Relaxed structures: amorphous Tb1O0.91N0.39 on 4H-SiC

The learned potential PET-MAD made the insulator by melting and quenching. DFT then relaxed each cell, the stacks only partly.

A periodic stack with two interfaces, and hydrogen caps where the channel is cut (C120H24N19O45Si120Tb41), relaxed in r2SCAN:
369
Lattice="9.2284 5.328 0 -9.2284 5.328 0 0 0 47.5636" pbc="T T T"
Si -4.683 2.709 0.006
Si 6.17 5.293 0.031
Si 3.178 5.368 -0.002
Si -1.529 7.963 0.034
Si 1.5 7.97 0.024
Si 0.007 10.633 0.44
C -0.03 1.788 0.518
C 1.578 4.449 0.547
C 3.058 1.771 0.608
C -7.668 4.431 0.648
C -1.545 4.424 0.583
C -4.621 4.47 0.625
C -3.09 7.126 0.63
C -0.013 7.073 0.646
C 6.092 7.087 0.608
C 4.641 4.418 0.654
C 3.049 7.12 0.653
C -1.531 9.743 0.688
Si -0.005 1.788 2.519
Si 3.079 1.778 2.49
Si -4.613 4.45 2.5
Si -1.543 4.434 2.477
Si 1.553 4.442 2.469
Si 4.616 4.436 2.519
Si -3.08 7.103 2.506
Si -0.002 7.087 2.516
Si 3.07 7.101 2.518
Si 6.135 7.107 2.495
Si -7.675 4.434 2.561
Si -1.546 9.757 2.581
C -1.538 0.888 3.142
C 1.538 0.888 3.142
C -6.152 3.552 3.142
C -3.076 3.552 3.142
C 0 3.552 3.142
C 3.076 3.552 3.142
C 6.152 3.552 3.142
C -4.614 6.216 3.142
C -1.538 6.216 3.142
C 1.538 6.216 3.142
C 4.614 6.216 3.142
C 0 8.88 3.142
Si -1.538 0.888 5.036
Si 1.538 0.888 5.036
Si -6.152 3.552 5.036
Si -3.076 3.552 5.036
Si 0 3.552 5.036
Si 3.076 3.552 5.036
Si 6.152 3.552 5.036
Si -4.614 6.216 5.036
Si -1.538 6.216 5.036
Si 1.538 6.216 5.036
Si 4.614 6.216 5.036
Si 0 8.88 5.036
C -3.076 1.776 5.666
C 0 1.776 5.666
C 3.076 1.776 5.666
C -7.69 4.44 5.666
C -4.614 4.44 5.666
C -1.538 4.44 5.666
C 1.538 4.44 5.666
C 4.614 4.44 5.666
C 7.69 4.44 5.666
C -3.076 7.104 5.666
C 0 7.104 5.666
C 3.076 7.104 5.666
Si -3.076 1.776 7.554
Si 0 1.776 7.554
Si 3.076 1.776 7.554
Si -7.69 4.44 7.554
Si -4.614 4.44 7.554
Si -1.538 4.44 7.554
Si 1.538 4.44 7.554
Si 4.614 4.44 7.554
Si 7.69 4.44 7.554
Si -3.076 7.104 7.554
Si 0 7.104 7.554
Si 3.076 7.104 7.554
C 0 0 8.178
C -4.614 2.664 8.178
C -1.538 2.664 8.178
C 1.538 2.664 8.178
C 4.614 2.664 8.178
C -6.152 5.328 8.178
C -3.076 5.328 8.178
C 0 5.328 8.178
C 3.076 5.328 8.178
C 6.152 5.328 8.178
C -1.538 7.992 8.178
C 1.538 7.992 8.178
Si 0 0 10.071
Si -4.614 2.664 10.071
Si -1.538 2.664 10.071
Si 1.538 2.664 10.071
Si 4.614 2.664 10.071
Si -6.152 5.328 10.071
Si -3.076 5.328 10.071
Si 0 5.328 10.071
Si 3.076 5.328 10.071
Si 6.152 5.328 10.071
Si -1.538 7.992 10.071
Si 1.538 7.992 10.071
C -3.076 1.776 10.702
C 0 1.776 10.702
C 3.076 1.776 10.702
C -7.69 4.44 10.702
C -4.614 4.44 10.702
C -1.538 4.44 10.702
C 1.538 4.44 10.702
C 4.614 4.44 10.702
C 7.69 4.44 10.702
C -3.076 7.104 10.702
C 0 7.104 10.702
C 3.076 7.104 10.702
H -3.076 1.776 11.772
H 0 1.776 11.772
H 3.076 1.776 11.772
H -7.69 4.44 11.772
H -4.614 4.44 11.772
H -1.538 4.44 11.772
H 1.538 4.44 11.772
H 4.614 4.44 11.772
H 7.69 4.44 11.772
H -3.076 7.104 11.772
H 0 7.104 11.772
H 3.076 7.104 11.772
H -3.076 1.776 15.632
H 0 1.776 15.632
H 3.076 1.776 15.632
H -7.69 4.44 15.632
H -4.614 4.44 15.632
H -1.538 4.44 15.632
H 1.538 4.44 15.632
H 4.614 4.44 15.632
H 7.69 4.44 15.632
H -3.076 7.104 15.632
H 0 7.104 15.632
H 3.076 7.104 15.632
C -3.076 1.776 16.702
C 0 1.776 16.702
C 3.076 1.776 16.702
C -7.69 4.44 16.702
C -4.614 4.44 16.702
C -1.538 4.44 16.702
C 1.538 4.44 16.702
C 4.614 4.44 16.702
C 7.69 4.44 16.702
C -3.076 7.104 16.702
C 0 7.104 16.702
C 3.076 7.104 16.702
Si 0 0 17.333
Si -4.614 2.664 17.333
Si -1.538 2.664 17.333
Si 1.538 2.664 17.333
Si 4.614 2.664 17.333
Si -6.152 5.328 17.333
Si -3.076 5.328 17.333
Si 0 5.328 17.333
Si 3.076 5.328 17.333
Si 6.152 5.328 17.333
Si -1.538 7.992 17.333
Si 1.538 7.992 17.333
C 0 0 19.227
C -4.614 2.664 19.227
C -1.538 2.664 19.227
C 1.538 2.664 19.227
C 4.614 2.664 19.227
C -6.152 5.328 19.227
C -3.076 5.328 19.227
C 0 5.328 19.227
C 3.076 5.328 19.227
C 6.152 5.328 19.227
C -1.538 7.992 19.227
C 1.538 7.992 19.227
Si -3.076 1.776 19.85
Si 0 1.776 19.85
Si 3.076 1.776 19.85
Si -7.69 4.44 19.85
Si -4.614 4.44 19.85
Si -1.538 4.44 19.85
Si 1.538 4.44 19.85
Si 4.614 4.44 19.85
Si 7.69 4.44 19.85
Si -3.076 7.104 19.85
Si 0 7.104 19.85
Si 3.076 7.104 19.85
C -3.076 1.776 21.738
C 0 1.776 21.738
C 3.076 1.776 21.738
C -7.69 4.44 21.738
C -4.614 4.44 21.738
C -1.538 4.44 21.738
C 1.538 4.44 21.738
C 4.614 4.44 21.738
C 7.69 4.44 21.738
C -3.076 7.104 21.738
C 0 7.104 21.738
C 3.076 7.104 21.738
Si -1.538 0.888 22.369
Si 1.538 0.888 22.369
Si -6.152 3.552 22.369
Si -3.076 3.552 22.369
Si 0 3.552 22.369
Si 3.076 3.552 22.369
Si 6.152 3.552 22.369
Si -4.614 6.216 22.369
Si -1.538 6.216 22.369
Si 1.538 6.216 22.369
Si 4.614 6.216 22.369
Si 0 8.88 22.369
C -1.538 0.888 24.262
C 1.538 0.888 24.262
C -6.152 3.552 24.262
C -3.076 3.552 24.262
C 0 3.552 24.262
C 3.076 3.552 24.262
C 6.152 3.552 24.262
C -4.614 6.216 24.262
C -1.538 6.216 24.262
C 1.538 6.216 24.262
C 4.614 6.216 24.262
C 0 8.88 24.262
Si -0.025 1.78 24.893
Si -4.609 4.441 24.853
Si -1.537 4.442 24.915
Si 1.542 4.446 24.855
Si 4.629 4.427 24.916
Si -6.154 7.091 24.889
Si -3.066 7.117 24.921
Si -0.01 7.111 24.896
Si 3.069 7.101 24.855
Si 6.166 7.095 24.879
Si 1.526 9.766 24.919
Si -1.521 9.771 24.954
C 0.001 7.105 26.747
C -0.063 1.816 26.807
C -4.582 4.43 26.769
C -1.535 4.446 26.785
C 4.637 4.409 26.775
C 1.564 4.458 26.762
C 7.754 4.478 26.841
C -3.07 7.123 26.79
C 3.054 7.103 26.772
C 6.173 7.079 26.784
C 1.541 9.762 26.796
C -6.17 7.047 26.854
Si 1.503 2.666 27.027
Si 4.631 7.951 27.009
Si -0.01 5.35 27.384
Si 3.144 5.31 27.389
Si -3.032 5.364 27.408
Si 1.485 8.003 27.422
Si -6.143 5.203 27.459
Si 6.177 5.287 27.504
Si -4.598 7.97 27.531
Si -1.511 8.026 27.454
Si 0.085 0.08 27.599
Si -1.613 2.723 27.609
O -3.106 5.317 29.022
O 0.094 5.356 28.986
O 3.169 5.41 28.994
O 1.46 7.988 29.04
O -5.985 4.971 29.092
O -1.447 7.993 29.052
N 0.43 0.419 29.248
N 6.146 5.303 29.162
N -4.77 7.828 29.188
N -1.803 2.782 29.291
Tb 2.477 1.767 29.908
Tb -4.329 3.783 30.222
Tb 4.678 4.357 30.385
Tb 1.735 6.282 30.403
Tb 7.658 6.133 30.527
Tb -2.248 6.698 30.533
Tb -0.293 3.926 30.683
O 1.882 3.719 30.752
Tb 1.395 9.548 30.808
N 3.241 7.854 31.369
N -0.307 5.99 31.73
O -3.51 4.972 31.811
O -6.725 6.032 31.799
O -3.456 7.981 31.838
O 5.737 5.532 32.085
N -0.338 10.149 32.143
O -0.954 2.586 32.33
Tb -4.837 6.683 33.117
Tb 4.266 6.802 33.105
Tb 0.568 1.232 33.215
Tb -2.3 9.291 33.159
Tb -2.375 4.019 33.535
Tb 0.408 6.374 33.764
O 2.58 5.693 34.033
O 2.593 2.158 34.276
N -3.548 2.451 34.604
N 5.359 3.143 34.673
O -4.008 5.405 34.727
O -0.84 8.049 34.674
O -1.073 5.227 34.799
Tb 3.427 4.001 35.23
O -7.008 4.242 35.366
N -0.043 0.901 35.46
Tb -2.518 6.82 35.635
Tb -4.992 3.696 36.021
Tb -7.059 6.434 36.107
Tb 0.143 9.378 36.073
Tb -2.22 1.38 36.162
O 2.588 3.09 37.085
O 4.093 7.098 37.087
O 7.65 4.957 37.678
O -5.784 5.206 37.717
O -2.142 2.765 37.82
N -2.363 6.649 37.862
O 0.879 8.485 38.075
Tb 2.615 6.953 38.49
Tb -1.536 4.673 38.891
Tb -4.354 6.424 39.017
Tb -1.333 8.328 38.979
Tb 1.963 3.241 39.174
Tb -1.549 1.239 39.348
Tb -7.324 4.75 39.462
N -0.154 3.049 39.963
O -6.395 6.769 39.958
N 2.729 5.181 40.057
N -3.253 4.914 40.321
O -0.527 6.656 40.345
O -0.256 10.197 40.346
O -3.303 8.204 40.388
N 2.855 8.304 40.374
O 5.906 6.345 40.637
Tb -4.23 3.017 41.102
Tb 4.611 4.471 41.295
Tb 1.533 6.681 41.323
Tb -2.355 6.545 41.746
Tb 0.318 3.38 42.096
Tb 8.388 4.953 42.401
N 2.548 3.413 42.943
O -0.759 1.79 43.096
O -0.851 5.151 43.087
O -1.335 8.217 43.081
O 5.838 4.963 43.183
O -4.171 3.157 43.349
O -3.914 6.823 43.374
N 1.966 6.832 43.52
O -8.213 4.96 43.736
Tb -5.973 6.976 44.233
Tb -2.438 4.21 44.413
Tb 2.76 8.806 44.401
Tb -0.066 7.083 44.489
Tb -3.081 8.548 44.539
Tb 1.995 4.7 44.646
Tb 5.321 6.572 44.684
Tb -0.051 1.264 45.094
N -1.848 2.515 45.729
N 1.543 2.614 45.718
O 4.485 2.66 45.904
O -6.257 5.303 45.877
O 0.037 5.325 45.873
O -3.077 5.482 45.942
O 6.357 5.121 45.978
O 3.524 5.478 45.951
O -1.47 8.046 45.979
O 1.394 8.073 45.979
O 4.373 8.123 45.953
Si -1.672 2.664 47.42
Si 1.575 2.674 47.419
Si 4.583 2.656 47.542
Si -6.143 5.346 47.501
Si 0.001 5.304 47.514
Si -3.081 5.362 47.543

A periodic stack with two interfaces, and hydrogen caps where the channel is cut (C120H24N19O45Si120Tb41), relaxed in r2SCAN:
369
Lattice="9.2284 5.328 0 -9.2284 5.328 0 0 0 47.3568" pbc="T T T"
Si 4.589 2.707 0.027
Si -3.082 5.237 0.016
Si -6.133 5.416 -0.004
Si 4.578 7.991 0.133
Si 6.182 5.314 0.435
C -3.087 7.085 0.534
C 0.003 7.13 0.533
C -3.062 1.785 0.639
C 0.003 1.817 0.606
C 3.064 1.839 0.626
C -1.53 4.421 0.603
C -7.679 4.487 0.579
C 1.518 4.468 0.589
C -4.632 4.443 0.667
C 4.606 4.466 0.663
C 3.043 7.128 0.656
C -1.513 9.753 0.65
Si 0.009 1.792 2.485
Si 3.067 1.785 2.503
Si -7.685 4.448 2.477
Si -4.625 4.444 2.532
Si -1.525 4.434 2.495
Si 1.527 4.446 2.475
Si -3.075 7.091 2.476
Si 0.004 7.106 2.454
Si 3.052 7.111 2.517
Si -3.067 1.781 2.571
Si 4.604 4.44 2.571
Si -1.524 9.756 2.553
C -1.538 0.888 3.142
C 1.538 0.888 3.142
C -6.152 3.552 3.142
C -3.076 3.552 3.142
C 0 3.552 3.142
C 3.076 3.552 3.142
C 6.152 3.552 3.142
C -4.614 6.216 3.142
C -1.538 6.216 3.142
C 1.538 6.216 3.142
C 4.614 6.216 3.142
C 0 8.88 3.142
Si -1.538 0.888 5.036
Si 1.538 0.888 5.036
Si -6.152 3.552 5.036
Si -3.076 3.552 5.036
Si 0 3.552 5.036
Si 3.076 3.552 5.036
Si 6.152 3.552 5.036
Si -4.614 6.216 5.036
Si -1.538 6.216 5.036
Si 1.538 6.216 5.036
Si 4.614 6.216 5.036
Si 0 8.88 5.036
C -3.076 1.776 5.666
C 0 1.776 5.666
C 3.076 1.776 5.666
C -7.69 4.44 5.666
C -4.614 4.44 5.666
C -1.538 4.44 5.666
C 1.538 4.44 5.666
C 4.614 4.44 5.666
C 7.69 4.44 5.666
C -3.076 7.104 5.666
C 0 7.104 5.666
C 3.076 7.104 5.666
Si -3.076 1.776 7.554
Si 0 1.776 7.554
Si 3.076 1.776 7.554
Si -7.69 4.44 7.554
Si -4.614 4.44 7.554
Si -1.538 4.44 7.554
Si 1.538 4.44 7.554
Si 4.614 4.44 7.554
Si 7.69 4.44 7.554
Si -3.076 7.104 7.554
Si 0 7.104 7.554
Si 3.076 7.104 7.554
C 0 0 8.178
C -4.614 2.664 8.178
C -1.538 2.664 8.178
C 1.538 2.664 8.178
C 4.614 2.664 8.178
C -6.152 5.328 8.178
C -3.076 5.328 8.178
C 0 5.328 8.178
C 3.076 5.328 8.178
C 6.152 5.328 8.178
C -1.538 7.992 8.178
C 1.538 7.992 8.178
Si 0 0 10.071
Si -4.614 2.664 10.071
Si -1.538 2.664 10.071
Si 1.538 2.664 10.071
Si 4.614 2.664 10.071
Si -6.152 5.328 10.071
Si -3.076 5.328 10.071
Si 0 5.328 10.071
Si 3.076 5.328 10.071
Si 6.152 5.328 10.071
Si -1.538 7.992 10.071
Si 1.538 7.992 10.071
C -3.076 1.776 10.702
C 0 1.776 10.702
C 3.076 1.776 10.702
C -7.69 4.44 10.702
C -4.614 4.44 10.702
C -1.538 4.44 10.702
C 1.538 4.44 10.702
C 4.614 4.44 10.702
C 7.69 4.44 10.702
C -3.076 7.104 10.702
C 0 7.104 10.702
C 3.076 7.104 10.702
H -3.076 1.776 11.772
H 0 1.776 11.772
H 3.076 1.776 11.772
H -7.69 4.44 11.772
H -4.614 4.44 11.772
H -1.538 4.44 11.772
H 1.538 4.44 11.772
H 4.614 4.44 11.772
H 7.69 4.44 11.772
H -3.076 7.104 11.772
H 0 7.104 11.772
H 3.076 7.104 11.772
H -3.076 1.776 15.632
H 0 1.776 15.632
H 3.076 1.776 15.632
H -7.69 4.44 15.632
H -4.614 4.44 15.632
H -1.538 4.44 15.632
H 1.538 4.44 15.632
H 4.614 4.44 15.632
H 7.69 4.44 15.632
H -3.076 7.104 15.632
H 0 7.104 15.632
H 3.076 7.104 15.632
C -3.076 1.776 16.702
C 0 1.776 16.702
C 3.076 1.776 16.702
C -7.69 4.44 16.702
C -4.614 4.44 16.702
C -1.538 4.44 16.702
C 1.538 4.44 16.702
C 4.614 4.44 16.702
C 7.69 4.44 16.702
C -3.076 7.104 16.702
C 0 7.104 16.702
C 3.076 7.104 16.702
Si 0 0 17.333
Si -4.614 2.664 17.333
Si -1.538 2.664 17.333
Si 1.538 2.664 17.333
Si 4.614 2.664 17.333
Si -6.152 5.328 17.333
Si -3.076 5.328 17.333
Si 0 5.328 17.333
Si 3.076 5.328 17.333
Si 6.152 5.328 17.333
Si -1.538 7.992 17.333
Si 1.538 7.992 17.333
C 0 0 19.227
C -4.614 2.664 19.227
C -1.538 2.664 19.227
C 1.538 2.664 19.227
C 4.614 2.664 19.227
C -6.152 5.328 19.227
C -3.076 5.328 19.227
C 0 5.328 19.227
C 3.076 5.328 19.227
C 6.152 5.328 19.227
C -1.538 7.992 19.227
C 1.538 7.992 19.227
Si -3.076 1.776 19.85
Si 0 1.776 19.85
Si 3.076 1.776 19.85
Si -7.69 4.44 19.85
Si -4.614 4.44 19.85
Si -1.538 4.44 19.85
Si 1.538 4.44 19.85
Si 4.614 4.44 19.85
Si 7.69 4.44 19.85
Si -3.076 7.104 19.85
Si 0 7.104 19.85
Si 3.076 7.104 19.85
C -3.076 1.776 21.738
C 0 1.776 21.738
C 3.076 1.776 21.738
C -7.69 4.44 21.738
C -4.614 4.44 21.738
C -1.538 4.44 21.738
C 1.538 4.44 21.738
C 4.614 4.44 21.738
C 7.69 4.44 21.738
C -3.076 7.104 21.738
C 0 7.104 21.738
C 3.076 7.104 21.738
Si -1.538 0.888 22.369
Si 1.538 0.888 22.369
Si -6.152 3.552 22.369
Si -3.076 3.552 22.369
Si 0 3.552 22.369
Si 3.076 3.552 22.369
Si 6.152 3.552 22.369
Si -4.614 6.216 22.369
Si -1.538 6.216 22.369
Si 1.538 6.216 22.369
Si 4.614 6.216 22.369
Si 0 8.88 22.369
C -1.538 0.888 24.262
C 1.538 0.888 24.262
C -6.152 3.552 24.262
C -3.076 3.552 24.262
C 0 3.552 24.262
C 3.076 3.552 24.262
C 6.152 3.552 24.262
C -4.614 6.216 24.262
C -1.538 6.216 24.262
C 1.538 6.216 24.262
C 4.614 6.216 24.262
C 0 8.88 24.262
Si -3.076 1.79 24.841
Si 4.607 4.436 24.841
Si -1.522 9.76 24.814
Si 0.005 1.783 24.882
Si -7.682 4.45 24.923
Si -1.537 4.443 24.913
Si 1.53 4.444 24.912
Si -6.145 7.09 24.943
Si -3.067 7.083 24.912
Si -0.005 7.089 24.888
Si 3.072 7.097 24.929
Si -4.628 4.425 24.962
C -3.07 1.773 26.744
C -0.004 1.786 26.735
C -1.508 9.752 26.696
C -1.553 4.428 26.796
C 1.522 4.422 26.796
C 4.632 4.422 26.773
C -7.704 4.45 26.818
C -3.039 7.061 26.808
C -0.011 7.075 26.751
C 3.068 7.054 26.82
C -4.639 4.375 26.897
Si 6.195 5.319 26.903
C -6.124 7.093 26.888
Si -0.029 0.049 27.404
Si -1.534 2.654 27.409
Si 1.512 2.651 27.401
Si -0.023 5.313 27.447
Si -4.526 7.975 27.426
Si -1.496 8.007 27.391
Si 1.51 7.972 27.353
Si -3.095 5.255 27.493
Si 3.059 5.259 27.499
Si -6.17 5.282 27.616
Si 4.608 7.875 27.572
O -0.251 0.148 28.988
O 1.405 2.617 29.045
O -1.609 2.657 29.008
O 1.365 7.948 28.958
O -1.431 8.252 28.996
O -3.146 5.24 29.142
O -0.026 5.302 29.103
O -4.287 8.103 29.055
N 3.223 4.987 29.174
N 4.746 7.5 29.235
N -6.254 5.282 29.368
Tb 5.219 5.413 29.841
Tb 3.172 2.026 30.254
Tb 1.825 6.279 30.317
Tb -2.507 6.963 30.264
Tb 0.976 9.649 30.315
Tb -0.146 3.353 30.356
Tb -4.947 3.803 30.631
N 2.48 8.124 31.524
O 1.184 4.7 31.688
O -4.283 7.372 31.657
O 5.321 5.245 32.097
N -1.426 6.712 32.319
O 2.211 2.124 32.351
N 0.131 9.977 32.448
O -1.01 2.758 32.473
O -4.017 4.016 32.825
Tb -3.138 1.86 33.122
Tb 3.781 3.599 33.077
Tb -0.347 4.912 33.201
Tb -3.302 6.174 33.328
Tb 1.206 8.153 33.316
Tb -1.815 9.277 33.346
Tb 0.391 1.266 33.519
O 7.471 5.946 34.242
O -3.696 8.158 34.273
O 0.922 6.189 34.434
O -2.061 5.047 34.818
O -0.575 8.554 35.046
O 2.394 8.703 35.121
Tb -4.672 3.892 35.171
O 3.324 4.193 35.152
N 5.14 7.19 35.286
Tb 2.849 6.255 35.664
Tb -0.736 6.417 36.005
N 0.472 1.231 36.07
Tb -1.85 1.311 36.415
Tb 5.212 3.601 36.382
Tb 0.783 9.592 36.415
O 0.759 5.069 36.969
O -2.786 6.961 37.095
Tb 1.67 3.043 37.279
O -5.024 4.262 37.291
N 6.985 4.757 37.658
O 3.231 6.259 37.742
O 0.253 7.796 37.698
N 3.833 2.726 37.851
Tb -4.425 6.106 38.315
O -2.177 2.363 38.625
Tb 4.493 7.813 38.606
Tb -1.685 8.089 38.636
Tb 1.333 6.034 38.92
N 1.573 3.764 39.568
Tb 7.091 5.739 39.714
O -0.897 6.031 39.878
Tb 3.951 3.736 39.978
O -3.869 4.317 40.018
O 2.569 7.742 40.045
O -3.572 7.362 40.13
Tb -1.683 3.975 40.155
O -6.886 5.771 40.207
N 5.021 5.852 40.243
O -1.009 9.162 40.511
Tb 1.32 9.359 41.109
Tb 1.328 2.161 41.163
Tb -4.877 5.84 41.526
Tb -1.534 7.18 41.586
Tb 4.007 7.216 41.697
N 3.263 2.531 42.139
O -0.859 3.121 42.134
O -6.052 4.037 42.407
O -8.755 5.505 42.691
O 0.408 7.518 42.652
N -2.887 5.832 42.822
O 3.408 5.766 43.173
O -3.844 2.548 43.37
Tb -2.196 3.909 43.829
Tb 0.081 1.69 44.331
Tb 3.125 3.49 44.254
Tb -0.062 9.096 44.304
Tb 1.421 6.218 44.368
Tb -5.72 3.87 44.55
Tb 5.05 6.147 44.733
Tb -3.235 6.895 44.775
N 1.545 2.756 45.509
N -1.61 8.09 45.512
N 1.672 8.139 45.477
O -1.634 2.582 45.623
O -0.107 5.311 45.612
O 4.592 2.925 45.737
O -3.101 5.015 45.727
N 3.177 5.407 45.653
N 9.051 5.42 45.663
O -5.91 5.577 45.742
O 4.673 7.908 45.867
Si 1.53 2.716 47.215
Si -1.535 8.01 47.212
Si 1.555 8.052 47.231
Si -0.002 0.058 47.316
Si -1.517 2.659 47.28
Si -0.022 5.335 47.252
Si 3.044 5.373 47.329
